Relaxed structures: Fm-3m NaF(100) on P42/nmc HgI2(001)

9 cells of NaF(100) on 5 of HgI2(001), with [01-1] along [120]; the film is strained by +2.1% and +2.1% in the plane and −0.5% along its normal. The learned potential PET-MAD placed the film on the substrate, for up to three pairs of terminations. DFT then relaxed up to 6 Å on each side of the interface, with the rest of the substrate held and the rest of the film rigid, and the same atoms of each slab alone.

The interface (72 F, 20 Hg, 40 I and 72 Na atoms), relaxed in r2SCAN+rVV10:
204
Lattice="4.4026 8.8052 0 -8.8052 4.4026 0 0 0 56" pbc="T T F"
I -6.59 4.402 7.317
I -2.188 4.402 7.317
I -6.59 8.805 7.317
I -2.187 8.805 7.317
I 2.215 8.805 7.317
Hg -8.79 4.395 9.089
Hg -4.388 4.395 9.089
Hg 0.015 4.395 9.089
Hg -4.388 8.798 9.089
Hg 0.015 8.798 9.089
I -4.391 2.2 10.854
I 0.012 2.2 10.854
I -4.391 6.602 10.854
I 0.012 6.602 10.854
I -4.391 11.005 10.854
I -6.604 4.403 13.501
I -2.201 4.403 13.501
I 2.201 4.403 13.501
I -2.201 8.805 13.501
I 2.201 8.805 13.501
Hg -2.201 2.201 15.271
Hg -6.604 6.604 15.271
Hg -2.201 6.604 15.271
Hg 2.201 6.604 15.271
Hg -2.201 11.007 15.271
I -4.403 2.201 17.041
I 0 2.201 17.041
I -4.403 6.604 17.041
I 0 6.604 17.041
I -4.403 11.007 17.041
I -6.604 4.403 19.786
I -2.201 4.403 19.786
I 2.201 4.403 19.786
I -2.201 8.805 19.786
I 2.201 8.805 19.786
Hg 0 0 21.556
Hg -4.403 4.403 21.556
Hg 0 4.403 21.556
Hg -4.403 8.805 21.556
Hg 0 8.805 21.556
I -4.403 2.201 23.326
I 0 2.201 23.326
I -4.403 6.604 23.326
I 0 6.604 23.326
I -4.403 11.007 23.326
I -6.629 4.393 26.001
I -2.234 4.401 25.995
I 2.176 4.395 26.02
I -2.214 8.799 25.993
I 2.187 8.81 25.999
Hg -2.129 6.596 27.75
Hg -2.1 2.207 27.767
Hg -6.514 6.575 27.772
Hg 2.251 6.612 27.762
Hg -2.181 10.986 27.769
I -4.358 2.218 29.49
I 0.051 2.17 29.549
I 0.044 6.571 29.54
I -4.345 6.668 29.544
I -4.366 11.049 29.55
F -2.054 2.893 32.727
F -3.51 7.299 32.748
F -6.459 8.768 32.734
F -2.062 10.242 32.727
Na -1.323 0.694 32.76
Na -4.257 2.163 32.788
Na -7.188 3.636 32.765
Na 0.145 3.642 32.757
F -4.994 4.368 32.761
Na -2.796 5.088 32.761
F -7.917 5.834 32.751
F -0.601 5.836 32.755
Na -5.724 6.566 32.783
Na 1.611 6.567 32.785
Na -1.314 8.048 32.761
F 0.885 8.765 32.756
Na -4.258 9.493 32.755
F -5.002 11.703 32.755
F -1.32 0.698 35.027
F -4.256 2.164 35.035
Na -2.053 2.897 35.025
F -7.192 3.631 35.029
F 0.147 3.633 35.024
Na -4.991 4.367 35.037
F -2.789 5.095 35.028
Na -7.925 5.833 35.032
Na -0.591 5.834 35.034
F -5.722 6.57 35.035
F 1.613 6.564 35.036
Na -3.517 7.299 35.031
F -1.32 8.04 35.028
Na -6.458 8.767 35.029
Na 0.883 8.767 35.036
F -4.256 9.5 35.023
Na -2.058 10.237 35.025
Na -4.99 11.702 35.034
Na -1.32 0.698 37.308
Na -4.256 2.164 37.31
F -2.053 2.898 37.302
Na -7.19 3.631 37.309
Na 0.147 3.632 37.307
F -4.989 4.366 37.306
Na -2.788 5.098 37.308
F -7.924 5.834 37.303
F -0.587 5.833 37.304
Na -5.722 6.568 37.31
Na 1.614 6.566 37.311
F -3.52 7.3 37.303
Na -1.32 8.036 37.308
F -6.457 8.768 37.303
F 0.882 8.768 37.306
Na -4.256 9.501 37.306
F -2.055 10.236 37.302
F -4.989 11.703 37.304
F -1.32 0.697 39.581
F -4.255 2.165 39.581
Na -2.054 2.898 39.581
F -7.19 3.632 39.581
F 0.148 3.632 39.581
Na -4.989 4.366 39.581
F -2.788 5.1 39.581
Na -7.924 5.833 39.581
Na -0.586 5.833 39.581
F -5.723 6.567 39.581
F 1.615 6.567 39.581
Na -3.521 7.301 39.581
F -1.32 8.035 39.581
Na -6.456 8.768 39.581
Na 0.881 8.768 39.581
F -4.255 9.502 39.581
Na -2.054 10.236 39.581
Na -4.989 11.704 39.581
Na -1.32 0.697 41.842
Na -4.255 2.165 41.842
F -2.054 2.898 41.842
Na -7.19 3.632 41.842
Na 0.148 3.632 41.842
F -4.989 4.366 41.842
Na -2.788 5.1 41.842
F -7.924 5.833 41.842
F -0.586 5.833 41.842
Na -5.723 6.567 41.842
Na 1.615 6.567 41.842
F -3.521 7.301 41.842
Na -1.32 8.035 41.842
F -6.456 8.768 41.842
F 0.881 8.768 41.842
Na -4.255 9.502 41.842
F -2.054 10.236 41.842
F -4.989 11.704 41.842
F -1.32 0.697 44.104
F -4.255 2.165 44.104
Na -2.054 2.898 44.104
F -7.19 3.632 44.104
F 0.148 3.632 44.104
Na -4.989 4.366 44.104
F -2.788 5.1 44.104
Na -7.924 5.833 44.104
Na -0.586 5.833 44.104
F -5.723 6.567 44.104
F 1.615 6.567 44.104
Na -3.521 7.301 44.104
F -1.32 8.035 44.104
Na -6.456 8.768 44.104
Na 0.881 8.768 44.104
F -4.255 9.502 44.104
Na -2.054 10.236 44.104
Na -4.989 11.704 44.104
Na -1.314 0.701 46.382
Na -4.249 2.168 46.382
F -2.048 2.902 46.378
Na -7.184 3.636 46.382
Na 0.153 3.636 46.382
F -4.983 4.37 46.378
Na -2.782 5.104 46.382
F -7.918 5.837 46.378
F -0.581 5.837 46.378
Na -5.717 6.571 46.382
Na 1.621 6.571 46.382
F -3.516 7.305 46.378
Na -1.314 8.039 46.382
F -6.451 8.772 46.378
F 0.887 8.772 46.378
Na -4.249 9.506 46.382
F -2.048 10.24 46.378
F -4.983 11.707 46.378
Na -2.055 2.897 48.643
Na -4.99 4.365 48.643
Na -7.925 5.832 48.643
Na -0.587 5.832 48.643
Na -3.522 7.3 48.643
Na -6.457 8.767 48.643
Na 0.88 8.767 48.643
Na -2.055 10.235 48.643
Na -4.99 11.702 48.643
F -1.32 0.697 48.674
F -4.255 2.164 48.674
F -7.19 3.632 48.674
F 0.147 3.632 48.674
F -2.788 5.099 48.674
F -5.723 6.567 48.674
F 1.615 6.567 48.674
F -1.32 8.034 48.674
F -4.255 9.502 48.674

The strained slab of Fm-3m NaF(100) alone (72 F and 72 Na atoms), relaxed in r2SCAN+rVV10:
144
Lattice="4.4026 8.8052 0 -8.8052 4.4026 0 0 0 30.24" pbc="T T F"
F -2.056 2.896 7.148
F -3.52 7.3 7.149
F -2.051 10.235 7.15
F -4.989 11.702 7.148
Na -1.321 0.696 7.179
Na -4.255 2.162 7.18
Na -7.192 3.631 7.182
Na 0.145 3.632 7.181
F -4.99 4.364 7.151
Na -2.789 5.098 7.181
F -7.926 5.833 7.151
F -0.585 5.832 7.151
Na -5.725 6.565 7.182
Na 1.613 6.567 7.181
Na -1.322 8.034 7.181
F -6.457 8.767 7.151
F 0.88 8.765 7.152
Na -4.256 9.502 7.18
F -1.319 0.698 9.447
Na -2.054 2.899 9.444
F -7.189 3.634 9.448
F 0.148 3.635 9.449
Na -4.99 4.366 9.443
F -2.787 5.099 9.447
Na -7.925 5.836 9.445
Na -0.584 5.835 9.443
F -5.722 6.568 9.45
Na -3.52 7.301 9.443
F -1.318 8.034 9.45
Na -6.454 8.768 9.448
Na 0.882 8.769 9.445
F -4.252 9.502 9.447
Na -2.051 10.238 9.444
Na -4.988 11.703 9.442
F -4.254 2.165 9.45
F 1.619 6.568 9.451
Na -1.32 0.695 11.723
Na -4.256 2.167 11.724
F -2.052 2.899 11.723
Na -7.191 3.633 11.723
Na 0.148 3.632 11.725
F -4.986 4.371 11.723
Na -2.785 5.1 11.722
F -7.922 5.835 11.723
F -0.585 5.832 11.723
Na -5.722 6.568 11.725
Na 1.615 6.566 11.724
F -3.518 7.304 11.722
Na -1.324 8.033 11.722
F -6.453 8.769 11.724
F 0.88 8.768 11.726
Na -4.257 9.502 11.723
F -2.055 10.241 11.723
F -4.988 11.705 11.722
F -1.319 0.698 13.998
F -4.254 2.166 13.998
Na -2.053 2.9 13.998
F -7.189 3.634 13.998
F 0.148 3.633 13.998
Na -4.988 4.367 13.998
F -2.787 5.101 13.998
Na -7.923 5.835 13.998
Na -0.585 5.835 13.998
F -5.722 6.569 13.998
F 1.616 6.569 13.998
Na -3.52 7.302 13.998
F -1.319 8.036 13.998
Na -6.456 8.77 13.998
Na 0.882 8.77 13.998
F -4.254 9.504 13.998
Na -2.053 10.237 13.998
Na -4.988 11.705 13.998
Na -1.319 0.698 16.26
Na -4.254 2.166 16.26
F -2.053 2.9 16.26
Na -7.189 3.634 16.26
Na 0.148 3.633 16.26
F -4.988 4.367 16.26
Na -2.787 5.101 16.26
F -7.923 5.835 16.26
F -0.585 5.835 16.26
Na -5.722 6.569 16.26
Na 1.616 6.569 16.26
F -3.52 7.302 16.26
Na -1.319 8.036 16.26
F -6.456 8.77 16.26
F 0.882 8.77 16.26
Na -4.254 9.504 16.26
F -2.053 10.237 16.26
F -4.988 11.705 16.26
F -1.319 0.698 18.521
F -4.254 2.166 18.521
Na -2.053 2.9 18.521
F -7.189 3.634 18.521
F 0.148 3.633 18.521
Na -4.988 4.367 18.521
F -2.787 5.101 18.521
Na -7.923 5.835 18.521
Na -0.585 5.835 18.521
F -5.722 6.569 18.521
F 1.616 6.569 18.521
Na -3.52 7.302 18.521
F -1.319 8.036 18.521
Na -6.456 8.77 18.521
Na 0.882 8.77 18.521
F -4.254 9.504 18.521
Na -2.053 10.237 18.521
Na -4.988 11.705 18.521
Na -1.314 0.702 20.8
Na -4.249 2.17 20.8
F -2.047 2.904 20.796
Na -7.184 3.637 20.8
Na 0.154 3.637 20.8
F -4.982 4.371 20.796
Na -2.781 5.105 20.8
F -7.918 5.838 20.796
F -0.58 5.838 20.796
Na -5.716 6.572 20.8
Na 1.621 6.572 20.8
F -3.515 7.306 20.796
Na -1.314 8.04 20.8
F -6.45 8.774 20.796
F 0.888 8.774 20.796
Na -4.249 9.508 20.8
F -2.047 10.241 20.796
F -4.982 11.709 20.796
F -1.319 0.698 23.092
F -4.254 2.165 23.092
Na -2.054 2.899 23.061
F -7.189 3.633 23.092
F 0.148 3.633 23.092
Na -4.989 4.366 23.061
F -2.787 5.1 23.092
Na -7.924 5.834 23.061
Na -0.586 5.834 23.061
F -5.722 6.568 23.092
F 1.616 6.568 23.092
Na -3.522 7.301 23.061
F -1.319 8.036 23.092
Na -6.457 8.769 23.061
Na 0.881 8.769 23.061
F -4.254 9.503 23.092
Na -2.054 10.236 23.061
Na -4.989 11.704 23.061
